Relaxed structures from a DFT study of O on P's site in InP (F-43m)

They can include metastable forms and reference structures, such as a clean host or a free molecule. Learned potentials proposed many of the starting structures, and made any amorphous part.

A periodic cell (In108OP107, net moment 1 μB), relaxed in HSE06:
216
Lattice="0 0 17.7201 0 17.7203 0 -17.7203 0 0" pbc="T T T"
In -5.897 0.001 -0.001
In -14.802 2.918 0.006
In -2.954 2.944 -0.001
In -8.856 2.951 0.002
In -11.822 5.898 0.005
In -5.905 5.903 0.002
In -0.003 5.905 0.003
In -14.769 8.863 0.002
In -8.852 8.868 0.005
In -2.95 8.862 0.003
In -11.817 11.816 0.002
In -5.871 11.849 0.006
In -8.858 14.771 0.003
In -11.815 17.717 0.003
In -2.809 14.908 0.144
In -0.141 17.576 0.144
P -16.298 1.423 1.478
P -4.375 1.421 1.478
P -10.337 1.475 1.477
P -13.31 4.411 1.472
P -7.364 4.41 1.481
P -1.477 4.424 1.476
P -16.245 7.383 1.477
P -10.337 7.384 1.477
P -4.428 7.384 1.477
P -1.477 10.343 1.476
P -13.31 10.357 1.481
P -7.364 10.357 1.472
P -16.298 13.345 1.474
P -10.337 13.292 1.477
P -4.376 13.345 1.477
P -13.296 16.244 1.476
P -7.377 16.244 1.476
O -1.47 16.237 1.483
In -0.141 14.908 2.812
In -2.809 17.576 2.812
In -5.871 2.918 2.948
In -8.852 5.899 2.949
In -2.95 5.905 2.95
In -11.822 8.869 2.949
In -0.004 8.862 2.95
In -14.803 11.85 2.947
In -11.815 14.771 2.95
In -8.858 17.717 2.95
In -14.774 0.002 2.954
In 0.001 2.946 2.955
In -11.817 2.951 2.951
In -14.769 5.903 2.951
In -5.905 8.864 2.951
In -8.857 11.816 2.951
In -2.955 11.821 2.954
In -5.899 14.766 2.954
P -1.476 1.423 4.375
P -13.294 1.475 4.428
P -7.374 1.47 4.423
P -16.246 4.427 4.428
P -10.336 4.427 4.427
P -4.423 4.421 4.423
P -13.294 7.385 4.427
P -7.38 7.383 4.427
P -1.477 7.383 4.428
P -16.251 10.346 4.423
P -10.338 10.34 4.427
P -4.428 10.341 4.428
P -13.299 13.298 4.423
P -7.38 13.292 4.428
P -1.479 13.345 4.375
P -16.298 16.246 4.375
P -10.337 16.244 4.428
P -4.376 16.243 4.375
In 0.001 0.002 5.899
In -8.855 2.948 5.902
In -2.947 2.917 5.871
In -14.768 2.953 5.906
In -11.814 5.907 5.903
In -5.902 5.902 5.902
In -0.002 5.903 5.904
In -14.772 8.866 5.901
In -8.86 8.86 5.903
In -2.951 8.863 5.904
In -11.819 11.819 5.902
In -5.906 11.814 5.906
In -0.006 11.85 5.87
In -14.803 14.773 5.871
In -8.857 14.769 5.904
In -2.955 14.766 5.899
In -11.817 17.718 5.904
In -5.871 17.714 5.871
P -16.245 1.475 7.38
P -10.335 1.473 7.38
P -4.423 1.47 7.374
P -13.291 4.43 7.383
P -7.381 4.428 7.381
P -1.481 4.41 7.363
P -16.247 7.385 7.38
P -10.337 7.384 7.382
P -4.427 7.382 7.38
P -13.293 10.34 7.381
P -7.383 10.337 7.383
P -1.473 10.357 7.363
P -16.251 13.298 7.374
P -10.338 13.294 7.38
P -4.428 13.292 7.38
P -13.31 16.24 7.363
P -7.364 16.248 7.363
P -1.477 16.244 7.377
In -5.902 2.948 8.855
In -11.814 2.95 8.86
In -0.003 2.951 8.856
In -14.77 5.907 8.86
In -8.859 5.906 8.859
In -2.949 5.898 8.852
In -11.815 8.862 8.858
In -5.904 8.86 8.86
In -0.004 8.869 8.851
In -14.772 11.819 8.854
In -8.86 11.817 8.86
In -2.951 11.816 8.857
In -11.822 14.771 8.851
In -5.905 14.77 8.856
In -0.004 14.771 8.858
In -14.769 17.718 8.857
In -8.852 17.715 8.852
In -2.95 17.717 8.858
P -13.293 1.473 10.338
P -7.38 1.473 10.336
P -1.477 1.475 10.337
P -16.247 4.427 10.338
P -10.337 4.429 10.337
P -4.427 4.427 10.336
P -13.292 7.384 10.336
P -7.382 7.383 10.337
P -1.476 7.384 10.336
P -16.247 10.34 10.335
P -10.337 10.338 10.336
P -4.427 10.34 10.338
P -13.294 13.294 10.335
P -7.38 13.294 10.338
P -1.477 13.292 10.337
P -16.245 16.244 10.337
P -10.337 16.243 10.336
P -4.428 16.244 10.337
In -14.772 2.949 11.819
In -8.86 2.95 11.813
In -2.951 2.951 11.817
In -11.815 5.906 11.814
In -5.903 5.907 11.813
In -0.004 5.899 11.821
In -14.77 8.86 11.813
In -8.859 8.862 11.815
In -2.949 8.868 11.822
In -11.814 11.817 11.813
In -5.902 11.819 11.819
In -0.002 11.816 11.817
In -14.769 14.769 11.817
In -8.852 14.771 11.821
In -2.95 14.771 11.815
In -11.822 17.716 11.822
In -5.905 17.718 11.817
In -0.003 17.717 11.815
P -16.25 1.47 13.299
P -10.338 1.473 13.293
P -4.428 1.474 13.294
P -13.293 4.428 13.292
P -7.383 4.43 13.29
P -1.472 4.41 13.31
P -16.247 7.383 13.293
P -10.337 7.383 13.291
P -4.427 7.385 13.293
P -13.291 10.337 13.29
P -7.381 10.339 13.293
P -1.481 10.357 13.31
P -16.245 13.292 13.293
P -10.336 13.293 13.293
P -4.423 13.297 13.299
P -13.31 16.248 13.31
P -7.364 16.239 13.31
P -1.477 16.244 13.296
In -2.954 0.001 14.776
In -11.819 2.949 14.772
In -0.005 2.918 14.802
In -5.906 2.953 14.767
In -14.772 5.902 14.772
In -8.86 5.907 14.77
In -2.951 5.903 14.769
In -11.814 8.86 14.77
In -5.902 8.865 14.772
In -0.003 8.864 14.769
In -14.767 11.814 14.767
In -8.855 11.819 14.772
In -2.947 11.849 14.803
In -11.817 14.77 14.769
In -5.871 14.772 14.802
In 0.001 14.766 14.774
In -14.802 17.714 14.803
In -8.856 17.718 14.769
P -7.379 1.474 16.246
P -10.338 4.427 16.247
P -4.428 4.426 16.246
P -13.293 7.382 16.247
P -7.38 7.385 16.247
P -1.477 7.383 16.245
P -16.245 10.34 16.245
P -10.336 10.34 16.247
P -13.294 13.292 16.245
P -10.337 16.244 16.245
P -1.476 1.421 16.299
P -13.299 1.47 16.25
P -16.25 4.421 16.25
P -4.423 10.346 16.25
P -7.374 13.297 16.25
P -1.475 13.345 16.297
P -16.298 16.243 16.297
P -4.375 16.243 16.299
In 0.001 11.821 17.718
In -14.774 14.766 17.718

A periodic cell (In108OP107, charge +1), relaxed in HSE06:
216
Lattice="0 0 17.7201 0 17.7203 0 -17.7203 0 0" pbc="T T T"
In -14.804 2.917 0
In -8.859 2.953 0.003
In -11.824 5.897 0.004
In -5.906 5.905 0.003
In -0.002 5.91 0.002
In -14.768 8.862 0.003
In -8.85 8.87 0.004
In -2.951 8.857 0.002
In -17.718 11.804 -0.002
In -11.816 11.814 0.003
In -5.87 11.85 0
In -14.758 14.765 -0.002
In -8.863 14.769 0.002
In -11.811 17.718 0.002
In -2.841 14.88 0.113
In -0.113 17.608 0.113
P -16.304 1.416 1.493
P -4.37 1.417 1.46
P -10.337 1.476 1.476
P -13.315 4.405 1.472
P -7.359 4.405 1.481
P -1.477 4.43 1.477
P -16.244 7.383 1.477
P -10.337 7.383 1.477
P -4.429 7.384 1.476
P -1.477 10.337 1.477
P -13.315 10.362 1.481
P -7.358 10.362 1.472
P -10.337 13.291 1.477
P -16.304 13.351 1.461
P -4.369 13.35 1.493
P -13.29 16.243 1.477
P -7.383 16.244 1.477
O -1.475 16.242 1.478
In -0.114 14.881 2.839
In -2.841 17.608 2.84
In -8.85 5.897 2.95
In -11.823 8.87 2.95
In -14.758 0.002 2.955
In -5.87 2.917 2.953
In -17.718 2.962 2.955
In -11.816 2.952 2.95
In -14.768 5.905 2.95
In -2.951 5.91 2.951
In -5.906 8.862 2.95
In -0.002 8.857 2.951
In -8.858 11.814 2.95
In -2.955 11.804 2.955
In -14.804 11.85 2.954
In -11.81 14.769 2.951
In -5.916 14.765 2.955
In -8.863 17.718 2.951
P -1.461 1.416 4.37
P -13.292 1.477 4.43
P -7.374 1.468 4.421
P -16.244 4.428 4.43
P -10.336 4.426 4.426
P -4.421 4.421 4.421
P -13.294 7.385 4.426
P -7.38 7.382 4.426
P -1.477 7.383 4.429
P -16.252 10.346 4.421
P -10.338 10.34 4.426
P -4.43 10.339 4.43
P -13.299 13.299 4.421
P -7.382 13.29 4.43
P -1.492 13.351 4.369
P -10.337 16.244 4.429
P -4.369 16.228 4.37
P -16.304 16.259 4.369
In -17.718 0.002 5.916
In -5.87 0 5.87
In -8.855 2.949 5.903
In -2.954 2.917 5.87
In -14.766 2.955 5.908
In -11.813 5.907 5.904
In -5.903 5.902 5.903
In -0.003 5.905 5.906
In -14.771 8.865 5.903
In -8.861 8.859 5.904
In -2.95 8.862 5.906
In -11.818 11.817 5.903
In -5.908 11.812 5.908
In 0 11.85 5.87
In -14.804 14.767 5.87
In -8.858 14.77 5.906
In -2.955 14.765 5.916
In -11.816 17.717 5.906
P -16.244 1.477 7.382
P -10.336 1.473 7.38
P -4.421 1.468 7.374
P -13.29 4.43 7.383
P -7.381 4.427 7.38
P -1.481 4.405 7.358
P -16.248 7.385 7.38
P -10.337 7.383 7.382
P -4.426 7.382 7.38
P -13.293 10.34 7.381
P -7.384 10.337 7.383
P -1.472 10.362 7.358
P -16.252 13.299 7.374
P -10.338 13.294 7.38
P -4.43 13.29 7.382
P -13.315 16.239 7.358
P -7.358 16.248 7.358
P -1.477 16.243 7.383
In -2.949 5.897 8.85
In -8.85 17.716 8.85
In -5.903 2.95 8.855
In -11.813 2.951 8.861
In -0.003 2.952 8.858
In -14.77 5.907 8.861
In -8.859 5.906 8.859
In -11.814 8.861 8.859
In -5.904 8.859 8.861
In -0.004 8.87 8.85
In -14.771 11.817 8.855
In -8.861 11.816 8.861
In -2.95 11.814 8.858
In -11.823 14.771 8.85
In -5.906 14.77 8.858
In -0.002 14.769 8.863
In -14.768 17.717 8.858
In -2.951 17.718 8.863
P -13.294 1.473 10.338
P -7.38 1.473 10.335
P -1.477 1.476 10.337
P -16.248 4.426 10.338
P -10.337 4.429 10.336
P -4.426 4.427 10.335
P -13.292 7.383 10.337
P -7.382 7.384 10.336
P -1.477 7.383 10.337
P -16.248 10.34 10.335
P -10.337 10.338 10.337
P -4.426 10.34 10.338
P -13.294 13.294 10.335
P -7.38 13.294 10.338
P -1.477 13.291 10.337
P -16.244 16.244 10.337
P -10.337 16.244 10.337
P -4.429 16.244 10.337
In -14.771 2.949 11.818
In -8.861 2.951 11.812
In -2.951 2.953 11.815
In -11.815 5.906 11.814
In -5.904 5.908 11.812
In -0.004 5.897 11.823
In -14.77 8.859 11.813
In -8.859 8.861 11.814
In -2.949 8.87 11.823
In -11.813 11.816 11.813
In -5.903 11.818 11.818
In -0.003 11.814 11.816
In -14.768 14.77 11.816
In -8.85 14.771 11.823
In -2.951 14.769 11.81
In -11.824 17.716 11.823
In -5.906 17.718 11.815
In -0.002 17.718 11.81
P -16.253 1.468 13.299
P -10.339 1.473 13.293
P -4.431 1.477 13.291
P -13.293 4.427 13.293
P -7.384 4.431 13.289
P -1.473 4.405 13.315
P -16.248 7.382 13.294
P -10.337 7.384 13.291
P -4.426 7.385 13.293
P -13.29 10.337 13.29
P -7.381 10.34 13.293
P -1.481 10.362 13.315
P -16.244 13.29 13.292
P -10.336 13.294 13.294
P -4.421 13.299 13.299
P -13.315 16.248 13.315
P -7.359 16.24 13.315
P -1.477 16.244 13.291
In -14.804 0 14.803
In -2.956 0.002 14.757
In -11.819 2.95 14.771
In 0 2.917 14.803
In -5.909 2.955 14.765
In -14.771 5.902 14.771
In -8.861 5.908 14.769
In -2.951 5.905 14.767
In -11.813 8.859 14.769
In -5.903 8.865 14.771
In -0.003 8.862 14.768
In -14.766 11.812 14.765
In -8.855 11.818 14.771
In -2.954 11.85 14.803
In -17.718 14.765 14.758
In -11.816 14.77 14.768
In -5.87 14.767 14.803
In -8.859 17.718 14.767
P -7.382 1.477 16.243
P -10.339 4.427 16.247
P -4.431 4.429 16.243
P -13.294 7.382 16.247
P -7.38 7.385 16.247
P -1.477 7.384 16.244
P -16.244 10.339 16.243
P -10.336 10.34 16.247
P -13.292 13.29 16.243
P -10.337 16.244 16.244
P -1.493 1.417 16.303
P -13.3 1.468 16.252
P -16.253 4.421 16.252
P -4.421 10.347 16.252
P -7.374 13.299 16.252
P -1.461 13.351 16.304
P -16.304 16.228 16.304
P -4.37 16.26 16.303
In -5.916 0.002 17.718
In -2.956 2.963 17.718

A periodic cell (In108OP107, charge +1), relaxed in HSE06:
216
Lattice="0 0 17.7201 0 17.7203 0 -17.7203 0 0" pbc="T T T"
In -14.803 2.917 0
In -8.858 2.953 0.003
In -11.823 5.897 0.004
In -5.906 5.905 0.003
In -0.002 5.91 0.002
In -14.768 8.862 0.003
In -8.85 8.87 0.004
In -2.951 8.857 0.002
In -11.815 11.814 0.003
In -5.87 11.85 0
In -8.863 14.769 0.002
In -11.81 17.718 0.002
In -2.841 14.88 0.112
In -0.113 17.608 0.112
P -16.304 1.416 1.492
P -4.37 1.417 1.46
P -10.337 1.476 1.476
P -13.315 4.405 1.472
P -7.358 4.405 1.481
P -1.477 4.429 1.476
P -16.244 7.383 1.477
P -10.337 7.383 1.477
P -4.429 7.383 1.476
P -1.476 10.337 1.477
P -13.315 10.362 1.481
P -7.358 10.362 1.472
P -10.336 13.291 1.477
P -16.304 13.351 1.461
P -4.369 13.35 1.492
P -13.29 16.243 1.477
P -7.383 16.244 1.476
O -1.475 16.242 1.478
In -0.114 14.881 2.839
In -2.841 17.608 2.84
In -8.85 5.897 2.95
In -11.823 8.87 2.95
In -14.757 0.002 2.955
In -5.87 2.917 2.953
In -17.718 2.962 2.955
In -11.815 2.952 2.95
In -14.768 5.904 2.95
In -2.951 5.91 2.951
In -5.906 8.862 2.95
In -0.002 8.857 2.951
In -14.803 11.85 2.953
In -8.858 11.814 2.95
In -2.955 11.804 2.955
In -11.81 14.769 2.951
In -5.916 14.765 2.955
In -8.863 17.718 2.951
P -1.46 1.416 4.37
P -13.292 1.477 4.43
P -7.374 1.468 4.421
P -16.243 4.428 4.43
P -10.335 4.426 4.426
P -4.421 4.421 4.421
P -13.294 7.385 4.426
P -7.38 7.382 4.426
P -1.476 7.383 4.429
P -16.252 10.346 4.421
P -10.338 10.34 4.426
P -4.43 10.338 4.43
P -13.299 13.299 4.421
P -7.381 13.29 4.43
P -1.492 13.351 4.369
P -10.336 16.243 4.429
P -4.369 16.228 4.369
P -16.304 16.259 4.369
In -17.718 0.002 5.916
In -5.87 0 5.87
In -8.855 2.949 5.903
In -2.953 2.917 5.87
In -14.765 2.954 5.908
In -11.813 5.907 5.904
In -5.903 5.902 5.903
In -0.003 5.904 5.906
In -14.771 8.865 5.903
In -8.861 8.859 5.904
In -2.95 8.862 5.906
In -11.818 11.817 5.903
In -5.908 11.812 5.908
In 0 11.85 5.87
In -14.803 14.766 5.87
In -8.858 14.77 5.906
In -2.955 14.765 5.916
In -11.815 17.717 5.906
P -16.243 1.476 7.382
P -10.335 1.472 7.38
P -4.421 1.468 7.374
P -13.29 4.43 7.383
P -7.38 4.427 7.38
P -1.481 4.405 7.358
P -16.247 7.385 7.38
P -10.337 7.383 7.382
P -4.426 7.382 7.38
P -13.293 10.339 7.381
P -7.383 10.337 7.383
P -1.472 10.362 7.358
P -16.252 13.299 7.374
P -10.338 13.294 7.38
P -4.43 13.29 7.382
P -13.315 16.239 7.358
P -7.358 16.248 7.358
P -1.476 16.243 7.383
In -2.949 5.897 8.85
In -8.85 17.716 8.85
In -5.903 2.949 8.855
In -11.813 2.95 8.861
In -0.003 2.952 8.858
In -14.769 5.907 8.861
In -8.859 5.906 8.859
In -11.814 8.861 8.859
In -5.904 8.859 8.861
In -0.003 8.87 8.85
In -14.771 11.817 8.855
In -8.861 11.816 8.861
In -2.95 11.814 8.858
In -11.823 14.77 8.85
In -5.906 14.77 8.858
In -0.002 14.769 8.864
In -14.768 17.717 8.858
In -2.951 17.718 8.863
P -13.294 1.472 10.338
P -7.38 1.473 10.335
P -1.477 1.476 10.336
P -16.247 4.426 10.338
P -10.337 4.429 10.336
P -4.426 4.427 10.335
P -13.292 7.383 10.337
P -7.382 7.384 10.336
P -1.476 7.383 10.337
P -16.247 10.34 10.335
P -10.337 10.338 10.337
P -4.426 10.34 10.338
P -13.294 13.294 10.335
P -7.38 13.294 10.338
P -1.476 13.291 10.337
P -16.244 16.243 10.337
P -10.337 16.243 10.337
P -4.429 16.244 10.337
In -14.771 2.949 11.818
In -8.861 2.951 11.812
In -2.95 2.953 11.815
In -11.814 5.906 11.814
In -5.904 5.908 11.812
In -0.004 5.897 11.823
In -14.769 8.859 11.813
In -8.859 8.861 11.814
In -2.949 8.87 11.823
In -11.813 11.816 11.813
In -5.903 11.817 11.818
In -0.003 11.814 11.816
In -14.768 14.77 11.816
In -8.85 14.771 11.823
In -2.951 14.769 11.81
In -11.823 17.716 11.823
In -5.906 17.718 11.815
In -0.002 17.718 11.81
P -16.252 1.468 13.299
P -10.338 1.473 13.293
P -4.43 1.477 13.291
P -13.293 4.427 13.293
P -7.384 4.431 13.289
P -1.473 4.405 13.315
P -16.247 7.382 13.294
P -10.337 7.384 13.291
P -4.426 7.385 13.293
P -13.29 10.337 13.29
P -7.38 10.34 13.293
P -1.481 10.362 13.315
P -16.243 13.29 13.292
P -10.335 13.294 13.293
P -4.421 13.299 13.299
P -13.315 16.248 13.315
P -7.358 16.24 13.315
P -1.477 16.244 13.291
In -14.803 0 14.803
In -2.956 0.003 14.757
In -11.818 2.95 14.77
In 0 2.917 14.803
In -5.908 2.955 14.765
In -14.771 5.902 14.771
In -8.861 5.908 14.769
In -2.95 5.905 14.767
In -11.813 8.859 14.769
In -5.903 8.865 14.77
In -0.003 8.862 14.768
In -14.765 11.812 14.765
In -8.855 11.817 14.771
In -2.953 11.85 14.803
In -17.718 14.765 14.758
In -11.815 14.77 14.768
In -5.87 14.767 14.803
In -8.858 17.718 14.767
P -7.382 1.477 16.243
P -10.338 4.427 16.247
P -4.43 4.429 16.243
P -13.294 7.382 16.247
P -7.38 7.385 16.247
P -1.477 7.383 16.244
P -16.243 10.338 16.243
P -10.335 10.34 16.247
P -13.292 13.29 16.243
P -10.337 16.244 16.244
P -1.493 1.417 16.303
P -13.3 1.468 16.252
P -16.252 4.421 16.252
P -4.421 10.346 16.252
P -7.374 13.299 16.252
P -1.461 13.35 16.304
P -16.303 16.228 16.304
P -4.37 16.26 16.303
In -5.916 0.002 17.717
In -2.956 2.963 17.717
In -17.718 11.804 17.718
In -14.757 14.765 17.718
